Relaxed surfaces of ZnSc9N10 (R3m)

Miller indices refer to the conventional cell with roughly a = 3.2 Å, c = 78.0 Å. A slab's termination, or an adsorbate's site, needn't be the most stable one. Unless it was free, the lattice is the bulk crystal's, which may come from another functional.

A (0001) slab (40 N, 36 Sc and 4 Zn atoms, net moment 2.9 μB), relaxed in r2SCAN with the first 56 atoms held:
80
Lattice="3.189 0 0 0 11.0348 0 0 0 40.9497" pbc="T T F"
N 1.595 0.897 11.81
N 0 3.639 11.812
N 1.595 6.414 11.81
N 0 9.156 11.812
Sc 1.595 2.727 13.043
Sc 0 5.487 13.04
Sc 1.595 8.244 13.043
Sc 0 11.004 13.04
N 0 1.807 14.383
N 1.595 4.568 14.381
N 0 7.324 14.383
N 1.595 10.085 14.381
Sc 1.595 0.888 15.647
Sc 0 3.647 15.647
Sc 1.595 6.405 15.647
Sc 0 9.164 15.647
N 1.595 2.728 16.967
N 0 5.486 16.967
N 1.595 8.245 16.967
N 0 11.003 16.967
Sc 0 1.808 18.247
Sc 1.595 4.566 18.247
Sc 0 7.325 18.247
Sc 1.595 10.084 18.247
N 1.595 0.888 19.556
N 0 3.647 19.556
N 1.595 6.406 19.556
N 0 9.164 19.556
Sc 1.595 2.727 20.845
Sc 0 5.486 20.845
Sc 1.595 8.244 20.845
Sc 0 11.003 20.845
N 0 1.807 22.147
N 1.595 4.566 22.147
N 0 7.325 22.147
N 1.595 10.083 22.147
Sc 1.595 0.888 23.444
Sc 0 3.646 23.444
Sc 1.595 6.405 23.444
Sc 0 9.164 23.444
N 1.595 2.727 24.736
N 0 5.486 24.736
N 1.595 8.244 24.736
N 0 11.003 24.736
Sc 0 1.807 26.044
Sc 1.595 4.565 26.044
Sc 0 7.324 26.044
Sc 1.595 10.083 26.044
N 1.595 0.887 27.324
N 0 3.646 27.323
N 1.595 6.405 27.324
N 0 9.164 27.323
Sc 1.595 2.726 28.646
Sc 0 5.485 28.646
Sc 1.595 8.243 28.646
Sc 0 11.003 28.646
Zn 1.595 4.497 8.193
Zn 1.595 10.014 8.193
N 0 5.337 9.092
N 0 10.854 9.092
N 1.595 2.857 9.293
N 1.595 8.375 9.293
Sc 0 1.844 10.192
Sc 0 7.362 10.192
Sc 1.595 4.561 10.636
Sc 1.595 10.078 10.636
N 0 1.804 29.919
N 1.595 4.569 29.874
N 0 7.322 29.919
N 1.595 10.087 29.874
Sc 0 3.63 31.173
Sc 0 9.147 31.173
Sc 1.595 0.964 31.384
Sc 1.595 6.481 31.384
N 1.595 2.804 32.356
N 1.595 8.321 32.356
N 0 5.422 32.503
N 0 10.939 32.503
Zn 1.595 4.52 33.24
Zn 1.595 10.037 33.24

A (0001) slab (40 N, 36 Sc and 4 Zn atoms, net moment 7 μB), relaxed in r2SCAN with the first 48 atoms held:
80
Lattice="3.189 0 0 0 11.0348 0 0 0 39.0911" pbc="T T F"
N 0 1.837 12.507
N 1.595 4.593 12.509
N 0 7.354 12.507
N 1.595 10.11 12.509
Sc 1.595 0.916 13.773
Sc 0 3.674 13.772
Sc 1.595 6.433 13.773
Sc 0 9.191 13.772
N 1.595 2.754 15.093
N 0 5.514 15.093
N 1.595 8.272 15.093
N 0 11.031 15.093
Sc 0 1.835 16.373
Sc 1.595 4.594 16.372
Sc 0 7.352 16.373
Sc 1.595 10.111 16.372
N 1.595 0.915 17.682
N 0 3.674 17.682
N 1.595 6.433 17.682
N 0 9.192 17.682
Sc 1.595 2.754 18.971
Sc 0 5.513 18.971
Sc 1.595 8.272 18.971
Sc 0 11.03 18.971
N 0 1.835 20.273
N 1.595 4.594 20.272
N 0 7.352 20.273
N 1.595 10.111 20.272
Sc 1.595 0.915 21.57
Sc 0 3.674 21.57
Sc 1.595 6.432 21.57
Sc 0 9.191 21.57
N 1.595 2.754 22.862
N 0 5.513 22.862
N 1.595 8.272 22.862
N 0 11.03 22.862
Sc 0 1.834 24.17
Sc 1.595 4.593 24.169
Sc 0 7.352 24.17
Sc 1.595 10.11 24.169
N 1.595 0.915 25.449
N 0 3.673 25.449
N 1.595 6.432 25.449
N 0 9.191 25.449
Sc 1.595 2.754 26.772
Sc 0 5.512 26.772
Sc 1.595 8.271 26.772
Sc 0 11.029 26.772
N 1.595 2.712 7.538
N 1.595 8.229 7.538
N 0 0.008 7.582
N 0 5.526 7.582
Sc 0 1.84 8.549
Sc 1.595 4.596 8.523
Sc 0 7.357 8.549
Sc 1.595 10.113 8.523
N 1.595 0.91 9.936
N 0 3.679 9.935
N 1.595 6.427 9.936
N 0 9.197 9.935
Sc 1.595 2.758 11.173
Sc 0 5.512 11.172
Sc 1.595 8.275 11.173
Sc 0 11.03 11.172
N 0 1.829 28.114
N 1.595 4.597 28.104
N 0 7.346 28.114
N 1.595 10.114 28.104
Sc 0 3.663 29.343
Sc 0 9.181 29.343
Sc 1.595 0.925 29.368
Sc 1.595 6.443 29.368
N 0 0 30.744
N 1.595 2.753 30.655
N 0 5.517 30.744
N 1.595 8.27 30.655
Zn 1.595 4.569 31.538
Zn 1.595 10.087 31.538
Zn 0 1.863 31.623
Zn 0 7.38 31.623

A (10-17) slab (80 N, 72 Sc and 8 Zn atoms, net moment 11.5 μB), relaxed in r2SCAN with the first 60 atoms held:
160
Lattice="3.189 0 0 0 53.7009 0 0 0 25.4988" pbc="T T F"
Sc 1.595 6.451 10.727
Sc 0 33.302 10.727
Sc 0 25.241 10.82
Sc 1.595 52.091 10.82
N 1.595 13.225 10.948
N 0 40.075 10.948
Sc 1.595 19.966 11.176
Sc 0 46.816 11.176
N 0 7.985 11.297
N 1.595 34.836 11.297
N 1.595 26.658 11.425
N 0 53.508 11.425
Sc 0 14.7 11.531
Sc 1.595 41.55 11.531
N 0 21.429 11.762
N 1.595 48.279 11.762
Sc 1.595 9.429 11.886
Sc 0 36.279 11.886
Sc 1.595 1.395 11.977
Sc 0 28.245 11.977
N 1.595 16.18 12.112
N 0 43.03 12.112
Zn 0 4.481 12.162
Zn 1.595 31.332 12.162
Sc 1.595 22.932 12.337
Sc 0 49.782 12.337
N 0 10.934 12.462
N 1.595 37.785 12.462
N 0 2.646 12.638
N 1.595 29.496 12.638
Sc 0 17.664 12.693
Sc 1.595 44.514 12.693
N 1.595 5.717 12.806
N 0 32.567 12.806
N 0 24.379 12.926
N 1.595 51.229 12.926
Sc 1.595 12.397 13.047
Sc 0 39.247 13.047
N 1.595 19.136 13.276
N 0 45.987 13.276
Sc 0 7.119 13.405
Sc 1.595 33.969 13.405
Sc 1.595 25.901 13.497
Sc 0 52.751 13.497
N 0 13.887 13.627
N 1.595 40.737 13.627
Sc 0 20.628 13.854
Sc 1.595 47.479 13.854
N 1.595 8.647 13.974
N 0 35.497 13.974
N 1.595 0.464 14.087
N 0 27.315 14.087
Sc 1.595 15.362 14.209
Sc 0 42.212 14.209
N 1.595 22.092 14.44
N 0 48.942 14.44
Sc 0 10.092 14.565
Sc 1.595 36.942 14.565
Sc 0 2.051 14.657
Sc 1.595 28.902 14.657
N 1.595 4.615 7.577
N 0 31.466 7.577
N 0 23.403 7.738
N 1.595 50.254 7.738
Sc 1.595 11.328 7.854
Sc 0 38.178 7.854
Sc 0 5.783 8.097
N 1.595 18.129 8.115
Sc 1.595 32.633 8.097
N 0 44.979 8.115
N 0 12.529 8.249
Sc 1.595 24.619 8.191
N 1.595 39.38 8.249
Sc 0 51.469 8.191
Sc 0 19.359 8.533
Sc 1.595 46.209 8.533
N 1.595 7.375 8.697
N 0 34.225 8.697
N 0 26.018 8.79
N 1.595 52.868 8.79
Sc 1.595 14.141 8.956
Sc 0 40.991 8.956
N 1.595 20.748 9.196
N 0 47.599 9.196
Sc 0 8.639 9.258
Sc 1.595 35.49 9.258
Sc 0 0.689 9.354
Zn 1.595 3.759 9.401
Sc 1.595 27.539 9.354
Zn 0 30.609 9.401
N 0 15.397 9.479
N 1.595 42.247 9.479
N 1.595 10.326 9.647
Sc 0 22.255 9.568
N 0 37.177 9.647
Sc 1.595 49.106 9.568
N 1.595 1.91 9.848
N 0 28.761 9.848
Sc 1.595 17.032 9.93
Sc 0 43.883 9.93
N 0 5.103 10.141
N 1.595 31.953 10.141
N 1.595 23.735 10.287
N 0 50.586 10.287
Sc 0 11.75 10.43
Sc 1.595 38.6 10.43
N 0 18.448 10.639
N 1.595 45.299 10.639
Zn 1.595 5.039 14.624
Zn 0 31.89 14.624
N 0 16.887 14.849
N 1.595 43.737 14.849
Sc 0 23.613 14.929
Sc 1.595 50.464 14.929
N 1.595 11.584 15.125
N 0 38.435 15.125
Sc 1.595 18.292 15.314
Sc 0 45.142 15.314
N 0 6.312 15.523
N 1.595 33.163 15.523
N 1.595 3.348 15.586
N 0 30.198 15.586
N 1.595 24.968 15.728
N 0 51.819 15.728
Sc 0 13.03 15.837
Sc 1.595 39.88 15.837
Sc 1.595 7.798 16.032
Sc 0 34.648 16.032
N 0 19.833 16.089
Sc 0 26.648 16.1
N 1.595 46.683 16.089
Sc 1.595 53.499 16.1
N 1.595 14.668 16.271
N 0 41.519 16.271
N 0 9.179 16.548
Sc 1.595 21.302 16.45
N 1.595 36.029 16.548
Sc 0 48.152 16.45
Zn 0 4.662 16.635
Zn 1.595 31.512 16.635
N 0 0.995 16.784
Sc 0 15.941 16.807
N 1.595 27.846 16.784
Sc 1.595 42.791 16.807
N 0 22.796 17.114
N 1.595 49.647 17.114
Sc 1.595 10.69 17.202
Sc 0 37.541 17.202
Sc 1.595 2.463 17.502
N 1.595 17.555 17.489
Sc 1.595 24.046 17.534
Sc 0 29.314 17.502
N 0 44.405 17.489
Sc 0 50.896 17.534
N 0 11.881 17.618
N 1.595 38.732 17.618
Sc 0 18.774 17.93
Sc 1.595 45.625 17.93
N 0 3.603 18.215
N 1.595 30.454 18.215
